Relaxed surfaces of La3Te2S (P-3m1)

Miller indices refer to the conventional cell with roughly a = 4.4 Å, c = 11.1 Å. A slab's termination, or an adsorbate's site, needn't be the most stable one. Unless it was free, the lattice is the bulk crystal's, which may come from another functional.

A (10-12) slab with O added as an adsorbate (18 La, 1 O, 6 S and 12 Te atoms), relaxed in RPBE with the first 22 atoms held:
37
Lattice="8.854 0 0 0 13.6238 0 0 0 22.3355" pbc="T T F"
Te 2.214 6.935 6.436
Te 6.641 6.935 6.436
Te 2.214 11.753 6.453
Te 6.641 11.753 6.453
S 2.214 2.514 6.829
S 6.641 2.514 6.829
La 0 9.322 6.823
La 4.427 9.322 6.823
La 0 4.538 6.919
La 4.427 4.538 6.919
La 0 0.5 7.115
La 4.427 0.5 7.115
S 0 0.338 9.918
S 4.427 0.338 9.918
La 2.214 2.354 9.91
La 6.641 2.354 9.91
La 2.214 7.15 9.918
La 6.641 7.15 9.918
Te 0 9.529 9.866
Te 4.427 9.529 9.866
Te 0 4.772 9.97
Te 4.427 4.772 9.97
La 2.22 11.952 9.826
La 6.634 11.952 9.827
La 0 0.249 12.683
S 1.923 11.752 12.708
S 6.931 11.752 12.709
La 0 9.638 12.892
La 4.427 4.944 13.026
La 0 4.955 13.024
La 4.427 13.573 13.043
La 4.427 10.005 13.222
Te 2.236 2.542 13.392
Te 6.618 2.542 13.392
Te 2.248 7.332 13.408
Te 6.606 7.332 13.409
O 4.427 11.826 14.326

A (10-12) slab (18 La, 6 S and 12 Te atoms), relaxed in RPBE with the first 22 atoms held:
36
Lattice="8.854 0 0 0 13.6238 0 0 0 22.3355" pbc="T T F"
Te 2.214 6.935 6.436
Te 6.641 6.935 6.436
Te 2.214 11.753 6.453
Te 6.641 11.753 6.453
S 2.214 2.514 6.829
S 6.641 2.514 6.829
La 0 9.322 6.823
La 4.427 9.322 6.823
La 0 4.538 6.919
La 4.427 4.538 6.919
La 0 0.5 7.115
La 4.427 0.5 7.115
S 0 0.338 9.918
S 4.427 0.338 9.918
La 2.214 2.354 9.91
La 6.641 2.354 9.91
La 2.214 7.15 9.918
La 6.641 7.15 9.918
Te 0 9.529 9.866
Te 4.427 9.529 9.866
Te 0 4.772 9.97
Te 4.427 4.772 9.97
La 2.215 11.938 9.929
La 6.639 11.938 9.929
La 0 0.171 12.719
La 4.427 0.171 12.719
La 0 9.753 12.915
La 4.427 9.754 12.915
La 0 4.975 13.009
La 4.427 4.975 13.009
S 2.214 11.781 13.007
S 6.64 11.78 13.007
Te 2.213 2.543 13.382
Te 6.64 2.543 13.382
Te 2.213 7.359 13.4
Te 6.64 7.359 13.4
